Relaxed crystal structures

Be3AlN3 (P63/mmc), relaxed in r2SCAN:
{"group": "P6_3/mmc", "cell": {"a": 2.839, "c": 14.437}, "sites": [["Al", "2a", 0, 0, 0], ["Be", "4f", "1/3", "2/3", 0.1343], ["Be", "2d", "1/3", "2/3", 0.75], ["N", "4f", "1/3", "2/3", 0.5822], ["N", "2c", "1/3", "2/3", 0.25]]}

LiAlSi2N4 (Pc), relaxed in r2SCAN:
{"group": "Pn", "cell": {"a": 6.145, "b": 5.174, "c": 4.878, "beta": 90.1}, "sites": [["Al", "2a", 0.624, 0.8356, 0.992], ["Li", "2a", 0.3761, 0.6651, 0.4828], ["Si", "2a", 0.1262, 0.8287, -0.0047], ["Si", "2a", 0.8753, 0.6767, 0.4943], ["N", "2a", 0.0988, 0.8282, 0.3508], ["N", "2a", 0.6529, 0.8534, 0.3781], ["N", "2a", 0.8884, 0.7074, 0.8501], ["N", "2a", 0.3618, 0.6502, 0.9102]]}

Be2AlSi2N5 (P21), relaxed in r2SCAN:
{"group": "P2_1", "cell": {"a": 5.101, "b": 4.723, "c": 7.696, "beta": 109.18}, "sites": [["Al", "2a", 0.2324, 0, 0.7916], ["Si", "2a", 0.8329, -0.002, 0.0028], ["Be", "2a", 0.433, -0.0034, 0.2057], ["Be", "2a", 0.0287, 0.0051, 0.4004], ["Si", "2a", 0.6408, -0.003, 0.5927], ["N", "2a", 0.2428, 0.3958, 0.8069], ["N", "2a", 0.8413, 0.3704, 0.9927], ["N", "2a", 0.4135, 0.3771, 0.2022], ["N", "2a", 0.0466, 0.3744, 0.4108], ["N", "2a", 0.6299, 0.3693, 0.5948]]}

AlBN2 (Pna21), relaxed in r2SCAN:
{"group": "Pna2_1", "cell": {"a": 4.872, "b": 5.733, "c": 4.563}, "sites": [["Al", "4a", 0.0943, 0.6222, 0.989], ["B", "4a", 0.0698, 0.1242, -0.0019], ["N", "4a", 0.0517, 0.0989, 0.3461], ["N", "4a", 0.1081, 0.6503, 0.4017]]}

BeAl2SiN4 (Pmn21), relaxed in r2SCAN:
{"group": "Pmn2_1", "cell": {"a": 5.999, "b": 5.188, "c": 4.823}, "sites": [["Al", "4b", 0.2494, 0.3276, 0], ["Si", "2a", 0, 0.8367, 0.0034], ["Be", "2a", 0, 0.159, 0.5057], ["N", "4b", 0.2567, 0.3228, 0.3927], ["N", "2a", 0, 0.8428, 0.3661], ["N", "2a", 0, 0.1488, 0.8736]]}

BeAl2SiN4 (C2221), relaxed in r2SCAN:
{"group": "C222_1", "cell": {"a": 7.262, "b": 7.154, "c": 5.975}, "sites": [["Si", "4a", 0.1763, 0, 0], ["Al", "4a", 0.8243, 0, 0], ["Be", "4b", 0, 0.6812, 0.25], ["Al", "4b", 0, 0.3292, 0.25], ["N", "8c", 0.3121, 0.9908, 0.7627], ["N", "8c", 0.0143, 0.8151, 0.0083]]}
